Relaxed crystal structures

MnFe5 (Amm2), relaxed in r2SCAN:
{"group": "Amm2", "cell": {"a": 4.294, "b": 2.462, "c": 14.309}, "sites": [["Mn", "2a", 0, 0, 0], ["Fe", "2a", 0, 0, 0.3348], ["Fe", "2a", 0, 0, 0.6704], ["Fe", "2b", 0.5, 0, 0.0959], ["Fe", "2b", 0.5, 0, 0.4254], ["Fe", "2b", 0.5, 0, 0.7607]]}
